Relaxed crystal structures

Mo3PdPtN (P213), relaxed in r2SCAN:
{"group": "P2_13", "cell": {"a": 6.837}, "sites": [["Mo", "12b", 0.0464, 0.1222, 0.8023], ["Pd", "4a", 0.1923, 0.1923, 0.1923], ["Pt", "4a", 0.5589, 0.5589, 0.5589], ["N", "4a", 0.8737, 0.8737, 0.8737]]}

KPtN (P42/mmc), relaxed in r2SCAN:
{"group": "P4_2/mmc", "cell": {"a": 3.689, "c": 9.072}, "sites": [["K", "2e", 0, 0, 0.25], ["Pt", "2b", 0.5, 0.5, 0], ["N", "2c", 0, 0.5, 0]]}

CePt2Be2N (I4/mmm), relaxed in r2SCAN:
{"group": "I4/mmm", "cell": {"a": 3.878, "c": 11.232}, "sites": [["Ce", "2a", 0, 0, 0], ["Pt", "4d", 0, 0.5, 0.25], ["Be", "4e", 0, 0, 0.3589], ["N", "2b", 0, 0, 0.5]]}

CePt2Be2N (I4/mmm), relaxed in PBEsol:
{"group": "I4/mmm", "cell": {"a": 3.818, "c": 11.246}, "sites": [["Ce", "2a", 0, 0, 0], ["Pt", "4d", 0, 0.5, 0.25], ["Be", "4e", 0, 0, 0.3599], ["N", "2b", 0, 0, 0.5]]}

Sr2PtN2 (I4/mmm), relaxed in r2SCAN:
{"group": "I4/mmm", "cell": {"a": 3.859, "c": 12.813}, "sites": [["Sr", "4e", 0, 0, 0.3516], ["Pt", "2a", 0, 0, 0], ["N", "4e", 0, 0, 0.1493]]}

Ti2PtN (Cmcm), relaxed in r2SCAN:
{"group": "Cmcm", "cell": {"a": 2.904, "b": 16.254, "c": 4.282}, "sites": [["Ti", "4c", 0, 0.1089, 0.25], ["Ti", "4c", 0, 0.2874, 0.25], ["Pt", "4c", 0, 0.4498, 0.25], ["N", "4c", 0, 0.6998, 0.25]]}

Zr4Pt2N (Fd-3m), relaxed in r2SCAN:
{"group": "Fd-3m", "origin": 2, "cell": {"a": 12.514}, "sites": [["Zr", "16c", 0, 0, 0], ["Zr", "48f", 0.4427, 0.125, 0.125], ["Pt", "32e", 0.2194, 0.2194, 0.2194], ["N", "16d", 0.5, 0.5, 0.5]]}

ScTi2PtN (I4/mcm), relaxed in r2SCAN:
{"group": "I4/mcm", "cell": {"a": 5.729, "c": 8.799}, "sites": [["Sc", "4a", 0, 0, 0.25], ["Ti", "8h", 0.1878, 0.6878, 0], ["Pt", "4b", 0, 0.5, 0.25], ["N", "4c", 0, 0, 0]]}
